Relaxed point defects in Ba2BiScO6 (Fm-3m)

Each is one defect in a periodic cell, named by the atoms that it adds and removes. Nearby atoms may have rearranged, and its site needn't be the most stable one. Unless it was free, the lattice is the bulk crystal's, which may come from another functional.

O in place of one Bi atom (Ba12Bi5O37Sc6, charge +2, atomic moments summing to 2.5 μB), loosely relaxed in r2SCAN:
60
Lattice="8.383 4.1915 -4.1915 4.1915 -8.383 -4.1915 -4.1915 -4.1915 -8.383" pbc="T T T"
Ba 6.335 -6.334 -14.728
O 2.09 -8.451 -12.625
Bi 4.179 -8.425 -12.611
O 4.131 -6.316 -12.592
O 8.354 -6.329 -12.622
Sc 4.169 -4.321 -12.599
Bi 8.36 -4.192 -12.586
O 6.245 -4.148 -12.565
O 4.231 -1.772 -12.564
O 6.253 -8.445 -12.52
Ba 2.042 -10.512 -10.497
O 0.052 -8.36 -10.476
O 4.16 -8.356 -10.494
Ba 2.077 -6.28 -10.477
Ba 6.271 -6.304 -10.495
O 0.036 -4.167 -10.459
O 4.194 -4.175 -10.511
O 8.389 -4.235 -10.485
Ba 2.093 -2.108 -10.489
Ba 6.262 -2.004 -10.508
O 4.203 0.266 -10.339
Sc 4.161 -8.408 -8.519
O 10.747 -4.479 -8.518
O 4.174 -2.088 -8.481
O -0.078 -6.278 -8.382
O 8.352 -6.261 -8.391
Sc 0.076 -4.228 -8.374
O 2.111 -4.22 -8.391
Bi 4.187 -4.194 -8.398
Sc 8.253 -4.209 -8.409
O 6.286 -4.144 -8.415
O -1.997 -3.881 -8.361
O 8.489 -2.145 -8.371
Bi 8.398 -0.028 -8.373
O 2.098 -8.374 -8.329
O 4.211 -6.311 -8.308
O -0.063 -2.146 -8.35
Sc 4.165 -0.059 -8.29
O 6.294 -0.074 -8.334
Ba 6.228 2.009 -6.354
Ba 2.093 -6.326 -6.292
O 0.033 -4.227 -6.267
O 8.47 -4.219 -6.332
O 4.218 -4.07 -6.315
Ba 2.089 -2.124 -6.278
Ba 6.275 -2.095 -6.292
O 8.401 0.046 -6.27
Ba 6.198 -6.334 -6.25
O 4.131 -0.006 -6.243
O 4.069 -8.584 -5.983
O 7.992 3.808 -4.558
O 3.858 -6.119 -4.258
O 2.139 -4.206 -4.172
Sc 4.22 -4.086 -4.203
O 0.005 -2.098 -4.185
O 4.226 -2.047 -4.155
Bi 4.175 0.031 -4.156
O 6.3 0.079 -4.206
O 2.044 -0.008 -4.081
Ba 2.095 -2.096 -2.089

O in place of one Bi atom (Ba12Bi5O37Sc6, charge -2, atomic moments summing to 0.9 μB), loosely relaxed in r2SCAN:
60
Lattice="8.383 4.1915 -4.1915 4.1915 -8.383 -4.1915 -4.1915 -4.1915 -8.383" pbc="T T T"
Ba 6.358 -6.347 -14.823
O 6.335 -8.532 -12.77
O 8.27 -6.314 -12.739
Bi 4.199 -8.41 -12.612
O 4.348 -6.34 -12.566
Sc 4.2 -4.234 -12.592
O 4.133 -2.313 -12.606
O 2.094 -8.177 -12.493
O 6.3 -4.15 -12.493
Ba 2.252 -1.994 -10.686
O 4.519 -0.045 -10.681
Ba 2.083 -10.411 -10.508
O 4.294 -8.454 -10.534
O -0.097 -8.213 -10.464
Ba 2.082 -6.287 -10.474
Ba 6.271 -6.291 -10.493
O 8.429 -4.303 -10.5
O 4.114 -4.222 -10.48
Ba 6.301 -2.196 -10.5
O -0.116 -4.276 -10.416
O 2.072 -8.47 -8.494
O 6.249 -4.334 -8.469
O 8.203 -2.093 -8.467
Bi -0.009 -8.385 -8.393
Sc 4.19 -8.373 -8.372
O 4.011 -6.266 -8.437
Bi 4.181 -4.183 -8.398
Sc 8.383 -4.213 -8.362
O 2.083 -3.995 -8.375
O -0.213 -2.127 -8.434
O 4.33 -2.061 -8.441
O 0.041 -6.258 -8.286
O 8.494 -6.32 -8.334
Sc 0.122 -4.186 -8.349
O 10.301 -4.113 -8.262
Sc 4.231 0.026 -8.265
O 6.268 0.143 -8.325
O -2.301 -4.28 -8.191
O -3.668 -4.165 -7.884
O 4.202 -8.362 -6.458
O 8.194 -4.167 -6.291
O -0.104 -4.104 -6.312
O 4.226 -4.146 -6.312
Ba 2.08 -2.091 -6.27
Ba 6.293 -2.095 -6.28
O 8.43 -0.117 -6.318
O 4.114 0.043 -6.299
Ba 6.118 -6.369 -6.201
Ba 2.297 -6.504 -6.052
Ba 6.491 2.269 -6.112
O 2.066 -4.28 -4.287
O 4.021 -2.049 -4.261
Bi -0.019 -4.196 -4.215
Sc 4.182 -4.145 -4.162
O 0.105 -2.109 -4.189
O 6.244 -0.176 -4.194
Bi 4.158 0.007 -4.155
O 2.087 0.159 -4.235
O 4.31 -6.077 -4.12
Ba 1.907 -2.019 -1.979

O in place of one Bi atom (Ba12Bi5O37Sc6, charge -4, atomic moments summing to 0.9 μB), loosely relaxed in r2SCAN:
60
Lattice="8.383 4.1915 -4.1915 4.1915 -8.383 -4.1915 -4.1915 -4.1915 -8.383" pbc="T T T"
Ba 6.472 -6.235 -14.642
O 6.288 -8.554 -12.668
Bi 4.19 -8.404 -12.604
O 4.389 -6.334 -12.616
Sc 4.204 -4.229 -12.583
O 4.148 -2.325 -12.6
O 2.101 -8.172 -12.451
O 8.271 -6.267 -12.521
O 6.345 -4.104 -12.381
Ba 1.908 -10.665 -10.659
Ba 6.107 -1.873 -10.695
Ba 2.294 -1.986 -10.603
O 4.362 -8.363 -10.525
Ba 2.083 -6.296 -10.481
Ba 6.282 -6.333 -10.514
O 0.21 -4.175 -10.487
O 4.056 -4.246 -10.478
O -0.16 -8.253 -10.429
O 8.651 -4.232 -10.439
O 4.264 0.002 -10.287
O 11.299 -4.489 -8.678
O 2.1 -8.589 -8.631
O 6.245 -4.425 -8.554
O -1.881 -4.31 -8.484
Sc 4.169 -8.408 -8.429
O 3.978 -6.282 -8.415
O 8.651 -6.258 -8.409
Sc 0.036 -4.192 -8.382
Bi 4.182 -4.202 -8.386
Sc 8.221 -4.213 -8.397
O -0.153 -2.085 -8.368
O 4.396 -2.118 -8.36
O 8.167 -2.127 -8.431
Sc 4.212 -0.007 -8.387
Bi 0.05 -8.361 -8.342
O 0.278 -6.289 -8.302
O 2.134 -3.967 -8.267
O 6.318 0.114 -8.234
O 10.262 -3.85 -8.017
O 4.113 -8.385 -6.514
O -0.1 -4.159 -6.285
O 4.332 -4.164 -6.296
O 8.168 -4.217 -6.31
Ba 2.089 -2.089 -6.268
Ba 6.287 -2.097 -6.282
O 8.539 -0.094 -6.315
O 4.08 0.014 -6.263
Ba 6.423 2.096 -6.293
Ba 6.068 -6.502 -6.057
Ba 2.282 -6.4 -6.145
O 2.085 -4.32 -4.34
O 6.303 -0.214 -4.327
Bi 0.017 -4.226 -4.214
Sc 4.18 -4.158 -4.156
O 0.168 -2.128 -4.21
O 4.017 -2.039 -4.191
Bi 4.209 0.035 -4.18
O 4.267 -6.068 -4.144
O 2.116 0.218 -4.116
Ba 1.904 -1.931 -1.94

Ba in place of one O atom (Ba13Bi6O35Sc6, charge +2), loosely relaxed in r2SCAN:
60
Lattice="8.383 4.1915 -4.1915 4.1915 -8.383 -4.1915 -4.1915 -4.1915 -8.383" pbc="T T T"
Ba 6.186 -6.183 -14.617
O 6.299 -8.539 -12.598
Bi 4.2 -8.368 -12.573
O 2.126 -8.154 -12.568
O 4.389 -6.262 -12.595
O 8.162 -6.248 -12.613
Sc 4.199 -4.152 -12.56
O 6.304 -3.776 -12.599
O 3.985 -2.189 -12.517
O -0.04 -8.34 -10.492
O 4.199 -8.34 -10.499
Ba 2.144 -6.327 -10.506
Ba 6.301 -6.315 -10.497
O 8.313 -4.187 -10.464
Ba 2.221 -2.05 -10.493
Ba 2.063 -10.402 -10.4
O -0.248 -4.264 -10.382
O 4.24 -4.242 -10.406
O 4.399 -0.13 -10.395
Ba 6.185 -2.332 -9.911
Bi 8.296 -0.055 -8.477
Bi 0.009 -8.357 -8.379
Sc 4.2 -8.393 -8.379
O 0.327 -6.254 -8.435
Ba -2.057 -5.368 -8.442
Sc 0.352 -4.032 -8.409
Bi 12.229 -3.986 -8.378
O 2.194 -3.937 -8.385
O 10.231 -3.728 -8.375
Sc 4.189 0.048 -8.381
O 2.104 -8.559 -8.309
O 3.997 -6.326 -8.312
O 8.606 -6.285 -8.291
O 6.296 -4.429 -8.308
Bi 4.229 -4.263 -8.313
Sc 8.334 -4.247 -8.321
O -0.215 -2.127 -8.347
O 8.131 -2.111 -8.265
O 6.251 0.15 -8.295
O 4.305 -2.135 -8.207
O 4.517 -8.613 -6.398
O -0.311 -4.386 -6.444
Ba 2.01 -6.266 -6.348
Ba 6.282 -6.278 -6.325
O 4.179 -4.251 -6.266
O 8.382 -4.238 -6.259
Ba 2.2 -1.975 -6.346
O 8.411 0.039 -6.341
O 4.249 0.091 -6.259
Ba 6.324 2.06 -6.282
Ba 6.291 -2.034 -6.168
O 0.081 -2.164 -4.473
O 2.036 -4.393 -4.377
O 4.136 -2.075 -4.295
O 2.126 0.099 -4.336
O 4.571 -6.15 -4.177
Sc 4.281 -4.214 -4.225
Bi 4.212 0.025 -4.164
O 6.288 -0.15 -4.051
Ba 2.049 -2.345 -2.795

Ba in place of one O atom (Ba13Bi6O35Sc6, charge +4), loosely relaxed in r2SCAN:
60
Lattice="8.383 4.1915 -4.1915 4.1915 -8.383 -4.1915 -4.1915 -4.1915 -8.383" pbc="T T T"
Ba 6.174 -6.195 -14.622
O 6.303 -8.509 -12.628
Bi 4.209 -8.356 -12.571
O 2.119 -8.279 -12.55
O 8.181 -6.263 -12.608
O 4.342 -6.229 -12.581
Sc 4.186 -4.144 -12.568
O 6.277 -3.715 -12.616
O 3.949 -2.003 -12.559
O 4.421 -0.064 -10.609
O -0.042 -8.405 -10.505
O 4.219 -8.335 -10.478
Ba 2.131 -6.323 -10.517
Ba 6.293 -6.323 -10.473
O 8.302 -4.201 -10.472
Ba 2.153 -2.088 -10.466
Ba 2.089 -10.381 -10.397
O -0.17 -4.237 -10.371
O 4.228 -4.195 -10.429
Ba 6.229 -2.348 -9.934
Ba -1.964 -5.296 -8.455
Bi 8.295 -0.052 -8.468
Bi -0.005 -8.359 -8.385
Sc 4.185 -8.376 -8.409
O 0.297 -6.256 -8.45
Bi 12.181 -4.081 -8.392
Sc 0.405 -3.999 -8.389
O 10.261 -3.779 -8.421
Sc 4.173 0.031 -8.358
O 6.222 0.1 -8.378
O 2.109 -8.526 -8.3
O 4.049 -6.325 -8.326
O 8.548 -6.297 -8.312
O 6.31 -4.399 -8.31
Bi 4.251 -4.256 -8.323
Sc 8.322 -4.259 -8.326
O 2.23 -3.976 -8.338
O -0.145 -2.106 -8.342
O 4.283 -2.117 -8.268
O 8.189 -2.115 -8.276
Ba 2.013 -6.255 -6.363
O -0.277 -4.347 -6.438
Ba 6.323 -6.252 -6.328
O 4.228 -4.261 -6.262
O 8.398 -4.214 -6.263
Ba 2.195 -1.988 -6.318
O 8.377 0.047 -6.326
O 4.192 0.057 -6.273
Ba 6.24 2.026 -6.334
O 4.481 -8.479 -6.16
Ba 6.289 -2.059 -6.175
O 2.05 -4.372 -4.365
O 0.049 -2.141 -4.365
O 4.168 -2.114 -4.263
O 4.503 -6.349 -4.206
Sc 4.272 -4.253 -4.234
O 2.099 0.042 -4.214
Bi 4.202 0.007 -4.153
O 6.289 -0.087 -4.085
Ba 2.072 -2.383 -2.715

Ba in place of one O atom (Ba13Bi6O35Sc6, charge +3, atomic moments summing to 0.9 μB), loosely relaxed in r2SCAN:
60
Lattice="8.383 4.1915 -4.1915 4.1915 -8.383 -4.1915 -4.1915 -4.1915 -8.383" pbc="T T T"
Ba 6.174 -6.188 -14.615
O 6.304 -8.538 -12.611
Bi 4.206 -8.367 -12.573
O 2.122 -8.2 -12.556
O 8.157 -6.255 -12.608
O 4.376 -6.247 -12.586
Sc 4.193 -4.142 -12.562
O 6.29 -3.731 -12.613
O 3.968 -2.105 -12.544
O -0.039 -8.383 -10.502
O 4.208 -8.336 -10.484
Ba 2.14 -6.328 -10.511
Ba 6.296 -6.321 -10.489
O 8.302 -4.192 -10.468
Ba 2.192 -2.069 -10.477
O 4.405 -0.104 -10.491
Ba 2.08 -10.399 -10.4
O -0.223 -4.253 -10.374
O 4.235 -4.215 -10.418
Ba 6.211 -2.336 -9.932
Bi 8.293 -0.054 -8.474
Bi 0.002 -8.356 -8.383
Sc 4.191 -8.384 -8.381
O 0.327 -6.254 -8.448
Ba -2.01 -5.34 -8.439
Sc 0.371 -4.016 -8.399
Bi 12.196 -4.031 -8.392
O 2.211 -3.932 -8.362
O 10.237 -3.709 -8.407
Sc 4.182 0.041 -8.382
O 2.108 -8.561 -8.301
O 4.007 -6.327 -8.323
O 8.596 -6.29 -8.302
O 6.299 -4.424 -8.32
Bi 4.235 -4.259 -8.316
Sc 8.326 -4.253 -8.326
O -0.193 -2.117 -8.341
O 8.136 -2.113 -8.259
O 6.235 0.14 -8.336
O 4.309 -2.123 -8.231
Ba 2.006 -6.253 -6.366
O -0.298 -4.376 -6.441
O 4.506 -8.543 -6.284
Ba 6.31 -6.265 -6.323
O 4.203 -4.259 -6.263
O 8.392 -4.228 -6.263
Ba 2.209 -1.975 -6.33
O 8.392 0.041 -6.331
O 4.216 0.075 -6.265
Ba 6.275 2.03 -6.312
Ba 6.287 -2.046 -6.17
O 2.044 -4.391 -4.365
O 0.078 -2.15 -4.415
O 4.143 -2.098 -4.284
O 2.11 0.077 -4.277
O 4.576 -6.249 -4.199
Sc 4.279 -4.242 -4.23
Bi 4.207 0.015 -4.152
O 6.291 -0.134 -4.065
Ba 2.067 -2.369 -2.75

Sc in place of one O atom (Ba12Bi6O35Sc7, charge +1), loosely relaxed in r2SCAN:
60
Lattice="8.383 4.1915 -4.1915 4.1915 -8.383 -4.1915 -4.1915 -4.1915 -8.383" pbc="T T T"
Ba 6.307 -6.238 -14.75
O 4.415 -6.203 -12.688
Bi 4.237 -8.311 -12.56
O 2.161 -8.204 -12.604
O 8.25 -6.255 -12.561
Sc 4.229 -4.183 -12.608
O 6.395 -3.816 -12.608
Bi 0.078 -12.466 -12.545
Bi 8.448 -4.208 -12.517
O 4.577 -2.179 -12.507
O 6.294 -8.47 -12.387
O 4.108 -8.14 -10.507
Ba 2.11 -6.289 -10.453
Ba 6.312 -6.295 -10.457
Ba 2.259 -1.964 -10.473
Ba 2.042 -10.383 -10.436
O 0.047 -8.24 -10.426
O 8.374 -4.307 -10.418
O 4.274 -4.219 -10.437
O 3.983 0.033 -10.349
O -0.533 -4.487 -10.216
Ba 6.235 -2.277 -9.982
Sc -1.803 -5.891 -8.596
O 2.114 -8.429 -8.354
Sc 4.192 -8.351 -8.436
O 10.533 -4.239 -8.428
Sc 0.185 -3.999 -8.406
Sc 4.182 0.061 -8.357
O 4.089 -6.271 -8.281
O 6.326 -4.356 -8.285
Sc 8.468 -4.25 -8.313
Bi 4.221 -4.22 -8.324
O 2.128 -4.115 -8.297
O -0.054 -2.062 -8.26
O 4.234 -2.111 -8.304
O 6.177 0.05 -8.329
O 8.339 -2.27 -8.227
O 0.137 -6.263 -8.108
O 8.456 -6.345 -8.07
O -1.534 -4.381 -7.403
O 4.216 -8.519 -6.446
O 8.362 0.076 -6.42
Ba 6.267 -6.226 -6.278
O 4.263 -4.13 -6.264
Ba 2.247 -1.994 -6.324
Ba 6.364 2.083 -6.333
Ba 2.215 -6.391 -6.215
O 8.514 -4.281 -6.232
Ba 6.34 -2.022 -6.24
O 4.276 0.082 -6.197
Bi -0.057 -4.28 -4.455
O 0.034 -2.018 -4.52
O 2.21 -4.24 -4.284
O 2.11 0.074 -4.319
O 4.286 -6.105 -4.153
Sc 4.257 -4.144 -4.199
O 4.214 -2.033 -4.182
Bi 4.2 0.017 -4.123
O 6.329 0.02 -3.997
Ba 1.86 -2.253 -2.802

Sc in place of one O atom (Ba12Bi6O35Sc7, charge +3), loosely relaxed in r2SCAN:
60
Lattice="8.383 4.1915 -4.1915 4.1915 -8.383 -4.1915 -4.1915 -4.1915 -8.383" pbc="T T T"
Ba 6.312 -6.29 -14.648
O 2.103 -8.506 -12.595
Bi 4.213 -8.266 -12.573
O 3.977 -6.211 -12.563
Bi 8.37 -4.264 -12.554
O 4.942 -2.192 -12.572
O 8.637 -6.316 -12.547
O 6.315 -4.569 -12.536
Sc 4.3 -4.184 -12.519
O 6.308 -8.17 -12.442
O -0.105 -8.349 -10.488
O 4.131 -8.324 -10.503
Ba 2.12 -6.313 -10.453
Ba 2.241 -1.931 -10.49
Ba 2.033 -10.356 -10.447
Ba 6.315 -6.3 -10.412
O 8.38 -4.293 -10.43
O 4.264 -4.187 -10.417
O 4.045 0.026 -10.38
O -0.69 -4.34 -10.077
Ba 6.237 -2.305 -10.072
Sc -1.73 -5.389 -8.531
O 8.507 -2.107 -8.52
O 0.274 -1.961 -8.453
O 2.082 -8.29 -8.425
Sc 4.168 -8.344 -8.409
O 10.551 -4.38 -8.432
Sc 0.356 -3.859 -8.419
O 4.102 -2.099 -8.355
O 6.276 -0.197 -8.364
Bi 8.302 -0.052 -8.376
Sc 4.178 0.047 -8.375
O -0.061 -6.363 -8.264
O 4.316 -6.289 -8.311
O 2.185 -4.388 -8.31
Bi 4.245 -4.204 -8.317
Sc 8.459 -4.226 -8.346
O 6.355 -4.16 -8.228
O 8.292 -6.295 -8.132
O -1.05 -4.234 -7.047
O 4.194 -8.563 -6.423
Ba 2.12 -6.379 -6.319
Ba 6.266 -6.186 -6.308
O 4.239 -4.071 -6.256
O 8.498 -4.074 -6.276
Ba 2.219 -1.924 -6.334
O 8.378 0.026 -6.302
Ba 6.309 2.12 -6.31
Ba 6.283 -2.073 -6.197
O 4.294 0.03 -6.217
O 1.954 -4.076 -4.579
O -0.127 -2.17 -4.438
O 2.114 -0.095 -4.299
Bi 4.211 -8.197 -4.192
O 3.893 -6.118 -4.239
Sc 4.238 -4.177 -4.215
O 4.297 -2.04 -4.08
Bi 4.203 0.039 -4.148
O 6.285 0.192 -3.932
Ba 1.949 -2.276 -2.667

Sc in place of one O atom (Ba12Bi6O35Sc7, charge +5), loosely relaxed in r2SCAN:
60
Lattice="8.383 4.1915 -4.1915 4.1915 -8.383 -4.1915 -4.1915 -4.1915 -8.383" pbc="T T T"
Ba 6.177 -6.214 -14.595
O 6.267 -8.601 -12.736
O 0.653 -10.701 -12.567
Bi 4.165 -8.436 -12.605
O 4.257 -6.331 -12.582
O 8.273 -6.293 -12.617
Sc 4.159 -4.255 -12.59
O 4.024 -2.104 -12.561
Bi 8.284 -4.158 -12.538
O 6.216 -4.131 -12.525
O 2.091 -8.297 -12.449
O 4.863 -0.006 -10.738
Ba 2.177 -6.316 -10.578
O -0.073 -8.385 -10.472
O 4.26 -8.435 -10.496
Ba 6.283 -6.336 -10.535
O -0.019 -4.22 -10.471
O 4.076 -4.216 -10.479
O 8.439 -4.221 -10.47
Ba 2.078 -2.174 -10.504
Ba 6.266 -2.322 -10.391
Ba 2.073 -10.004 -9.967
Sc 0.385 -4.335 -8.537
O 6.325 -4.312 -8.491
Bi 12.3 -4.267 -8.457
O 8.236 -2.088 -8.465
Sc 4.283 -8.336 -8.381
O 4.147 -6.301 -8.403
O 8.53 -6.307 -8.395
Bi 4.261 -4.207 -8.393
Sc 8.341 -4.212 -8.402
O -0.44 -2.294 -8.403
O 4.288 -2.106 -8.429
Sc 4.206 -0.037 -8.362
Bi 8.326 -0.013 -8.422
O 2.069 -8.262 -8.288
O -0.15 -6.23 -8.348
O 6.249 0.152 -8.302
O 2.194 -4.109 -8.225
O 10.389 -3.873 -8.227
Sc -1.913 -3.427 -7.662
Ba 6.327 -6.208 -6.531
O -0.466 -4.138 -6.484
O 4.333 -8.411 -6.26
Ba 2.072 -6.296 -6.329
O 4.301 -4.261 -6.29
O 8.282 -4.247 -6.299
Ba 2.146 -2.075 -6.261
Ba 6.294 -2.106 -6.292
O 4.118 -0.017 -6.331
O 8.426 -0.021 -6.312
Ba 6.216 1.988 -6.308
O 2.07 -4.327 -4.35
Sc 4.242 -4.188 -4.231
O 0.074 -2.099 -4.227
O 4.103 -2.136 -4.221
O 6.274 -0.115 -4.236
O 2.116 0.049 -4.185
Bi 4.198 -0.032 -4.223
Ba 2.088 -2.229 -2.236

Sc in place of one O atom (Ba12Bi6O35Sc7, charge -1), loosely relaxed in r2SCAN:
60
Lattice="8.383 4.1915 -4.1915 4.1915 -8.383 -4.1915 -4.1915 -4.1915 -8.383" pbc="T T T"
Ba 6.347 -6.253 -14.743
O 2.18 -8.145 -12.722
O 4.505 -6.256 -12.722
Sc 4.296 -4.204 -12.654
O 6.436 -3.772 -12.671
Bi 0.122 -12.447 -12.571
Bi 4.242 -8.343 -12.59
O 8.195 -6.238 -12.464
O 4.512 -2.186 -12.484
O 6.291 -8.549 -12.403
Ba 2.336 -1.971 -10.569
O 0.116 -8.371 -10.464
O 4.053 -8.178 -10.534
Ba 2.14 -6.291 -10.547
O 4.338 -4.24 -10.456
O 8.353 -4.013 -10.459
Ba 2.062 -10.429 -10.392
Ba 6.355 -6.315 -10.407
O 4.033 0.058 -10.314
Ba 6.201 -2.304 -9.872
O -1.228 -4.453 -9.734
O 8.621 -6.168 -8.592
O 2.096 -3.987 -8.574
Bi 0.085 -8.37 -8.361
Sc 4.197 -8.357 -8.435
O 3.943 -6.274 -8.377
O 0.259 -6.241 -8.395
Sc -1.817 -5.828 -8.409
Bi 4.174 -4.238 -8.36
Sc 0.134 -3.995 -8.37
O 10.588 -4.043 -8.393
O 2.107 -8.541 -8.345
O 6.291 -4.4 -8.266
Sc 8.486 -4.226 -8.328
O 4.235 -2.124 -8.262
Sc 4.181 0.069 -8.299
O 6.18 0.096 -8.268
O -0.166 -2.07 -8.221
O 8.233 -2.245 -8.095
O -1.26 -4.496 -7.033
O 4.093 -8.394 -6.411
O 8.437 0.101 -6.405
Ba 2.204 -6.394 -6.252
Ba 6.247 -6.229 -6.31
O 8.567 -4.465 -6.257
O 4.083 -4.238 -6.314
Ba 2.259 -1.968 -6.268
Ba 6.378 2.065 -6.285
Ba 6.289 -1.952 -6.19
O 4.219 -0.011 -6.169
O 0.077 -2.013 -4.477
Bi -0.026 -4.291 -4.381
O 4.14 -2.146 -4.258
O 2.018 0.156 -4.311
O 4.485 -6.137 -4.227
O 2.24 -4.397 -4.197
Sc 4.259 -4.162 -4.211
O 6.519 -0.038 -4.191
Bi 4.245 0.082 -4.035
Ba 1.931 -2.249 -2.752

Sc in place of one O atom (Ba12Bi6O35Sc7, charge +2, atomic moments summing to 0.9 μB), loosely relaxed in r2SCAN:
60
Lattice="8.383 4.1915 -4.1915 4.1915 -8.383 -4.1915 -4.1915 -4.1915 -8.383" pbc="T T T"
Ba 6.274 -6.226 -14.707
O 6.391 -3.841 -12.66
O 4.61 -2.101 -12.663
O 2.163 -8.244 -12.621
O 8.308 -6.253 -12.639
O 4.361 -6.184 -12.597
Sc 4.232 -4.167 -12.605
Bi 0 -12.499 -12.499
Bi 4.235 -8.305 -12.546
Bi 8.462 -4.205 -12.481
O 6.298 -8.413 -12.382
O 4.083 -8.242 -10.478
Ba 2.146 -6.26 -10.463
Ba 2.062 -10.35 -10.405
O 0.108 -8.142 -10.381
Ba 6.295 -6.293 -10.435
O 8.287 -4.379 -10.413
O 4.276 -4.125 -10.449
Ba 2.182 -2.005 -10.434
O 3.991 -0.067 -10.365
O -0.428 -4.589 -10.227
Ba 6.203 -2.232 -10.037
Sc -1.734 -5.935 -8.717
O 10.477 -4.284 -8.486
Sc 4.207 -8.332 -8.407
O 4.138 -6.266 -8.371
Sc 0.168 -4.014 -8.394
O 6.186 0.015 -8.375
O 6.311 -4.288 -8.25
Bi 4.221 -4.208 -8.322
Sc 8.428 -4.246 -8.316
O 2.117 -4.144 -8.331
O 8.352 -2.253 -8.311
O 0.01 -2.067 -8.296
O 4.21 -2.105 -8.251
Sc 4.191 0.06 -8.335
O 2.135 -8.367 -8.208
O 8.403 -6.358 -8.022
O 0.072 -6.218 -7.919
O -1.783 -4.282 -7.697
O 8.366 0.026 -6.43
O 4.447 -8.376 -6.326
O 4.203 -4.229 -6.25
Ba 2.231 -1.984 -6.342
Ba 6.356 -2.044 -6.263
Ba 6.372 2.053 -6.332
Ba 2.239 -6.358 -6.195
Ba 6.281 -6.243 -6.247
O 8.54 -4.192 -6.224
O 4.296 0.13 -6.211
Bi -0.054 -4.287 -4.437
O -0.044 -2.003 -4.393
O 4.227 -2.054 -4.26
O 2.118 0.017 -4.34
O 2.227 -4.311 -4.239
Sc 4.273 -4.167 -4.188
O 4.36 -6.173 -4.064
Bi 4.209 0.01 -4.137
O 6.332 0.053 -4.012
Ba 1.874 -2.281 -2.863

Sc in place of one O atom (Ba12Bi6O35Sc7, charge +4, atomic moments summing to 0.8 μB), loosely relaxed in r2SCAN:
60
Lattice="8.383 4.1915 -4.1915 4.1915 -8.383 -4.1915 -4.1915 -4.1915 -8.383" pbc="T T T"
Ba 6.228 -6.249 -14.631
O 6.279 -8.625 -12.746
Bi 4.175 -8.448 -12.611
O 4.317 -6.352 -12.595
O 8.287 -6.272 -12.6
Sc 4.167 -4.278 -12.611
O 3.911 -2.211 -12.578
O 0.655 -10.581 -12.491
O 2.108 -8.203 -12.465
O 6.22 -4.121 -12.508
Bi 8.281 -4.133 -12.541
Ba 2.168 -6.29 -10.568
O 4.822 0.056 -10.569
O -0.093 -8.362 -10.473
O 4.284 -8.441 -10.51
Ba 6.298 -6.336 -10.542
O 0.02 -4.213 -10.474
O 4.079 -4.219 -10.482
O 8.448 -4.211 -10.473
Ba 2.087 -2.174 -10.524
Ba 6.272 -2.31 -10.39
Ba 2.092 -9.97 -9.953
Sc 0.339 -4.298 -8.506
O 6.338 -4.312 -8.491
O 8.263 -2.104 -8.464
Sc 4.291 -8.326 -8.396
O 4.162 -6.291 -8.439
O 8.533 -6.319 -8.398
Bi 4.261 -4.208 -8.397
Sc 8.38 -4.216 -8.404
O -0.499 -2.299 -8.377
O 4.304 -2.111 -8.419
Sc 4.233 -0.029 -8.404
Bi 8.342 -0.02 -8.431
O 2.044 -8.185 -8.347
O -0.183 -6.209 -8.349
O 2.178 -4.107 -8.227
O 10.454 -3.965 -8.238
O 6.275 0.128 -8.214
Sc -2.043 -3.422 -7.591
Ba 6.324 -6.222 -6.512
O -0.488 -4.133 -6.458
O 4.087 -8.358 -6.377
Ba 2.095 -6.322 -6.325
O 4.314 -4.271 -6.295
O 8.29 -4.273 -6.307
Ba 2.164 -2.079 -6.265
Ba 6.302 -2.109 -6.302
O 4.095 -0.016 -6.331
O 8.485 -0.048 -6.324
Ba 6.212 2.003 -6.305
O 2.081 -4.33 -4.368
O 6.276 -0.179 -4.264
Bi 8.201 4.034 -4.321
Sc 4.264 -4.219 -4.225
O 0.083 -2.099 -4.227
O 4.068 -2.14 -4.218
Bi 4.202 -0.043 -4.229
O 2.116 0.058 -4.152
Ba 2.087 -2.224 -2.238

Sc in place of one Ba atom (Ba11Bi6O36Sc7, charge +1), relaxed in r2SCAN:
60
Lattice="8.383 4.1915 -4.1915 4.1915 -8.383 -4.1915 -4.1915 -4.1915 -8.383" pbc="T T T"
Ba 6.311 -6.318 -14.672
Bi 0.005 -12.567 -12.568
O 6.248 -8.633 -12.561
Bi 4.159 -8.413 -12.56
O 2.074 -8.144 -12.574
Sc 4.201 -4.191 -12.564
O 4.029 -2.104 -12.602
O 4.352 -6.319 -12.539
O 8.055 -6.311 -12.547
O 6.288 -4.025 -12.529
O -0.18 -8.323 -10.507
Ba 2.071 -6.284 -10.497
Ba 6.295 -6.277 -10.486
O 4.151 -4.182 -10.484
O 8.516 -4.206 -10.522
O 0.025 -4.098 -10.458
Ba 2.129 -2.087 -10.524
Ba 6.268 -2.102 -10.533
O 4.131 -0.072 -10.486
O 4.108 -8.571 -10.436
O 2.112 -8.867 -8.713
O 6.321 0.508 -8.604
O -2.108 -4.438 -8.501
Bi 0.022 -8.439 -8.439
O 0.226 -6.307 -8.367
O 3.957 -6.288 -8.402
O 8.539 -6.284 -8.431
O 6.286 -4.39 -8.44
Sc -0.025 -4.2 -8.387
Bi 4.19 -4.171 -8.39
Sc 8.38 -4.222 -8.405
O 10.458 -4.04 -8.35
O 4.43 -2.066 -8.38
O 8.14 -2.104 -8.418
Sc 4.222 0.048 -8.439
Bi 8.371 -0.036 -8.376
Sc 4.226 -8.312 -8.337
O 2.073 -3.96 -8.335
O -0.458 -2.102 -8.035
O 4.07 -8.402 -6.317
Ba 2.114 -6.278 -6.253
O 8.328 -4.297 -6.276
O 4.232 -4.183 -6.29
O -0.151 -3.988 -6.286
Ba 2.247 -2.089 -6.29
O 4.241 -0.009 -6.313
O 8.361 0.008 -6.303
Ba 6.282 2.097 -6.282
Ba 6.278 -6.284 -6.244
Ba 6.275 -2.128 -6.243
Sc -1.229 -2.046 -5.947
O 0.15 -2.075 -4.378
O 4.279 -6.289 -4.272
O 2.063 -4.347 -4.271
Sc 4.222 -4.23 -4.159
O 4.041 -2.084 -4.165
O 6.299 -0.158 -4.19
Bi 4.201 0.01 -4.194
O 2.087 0.171 -4.178
Ba 2.087 -2.12 -2.109
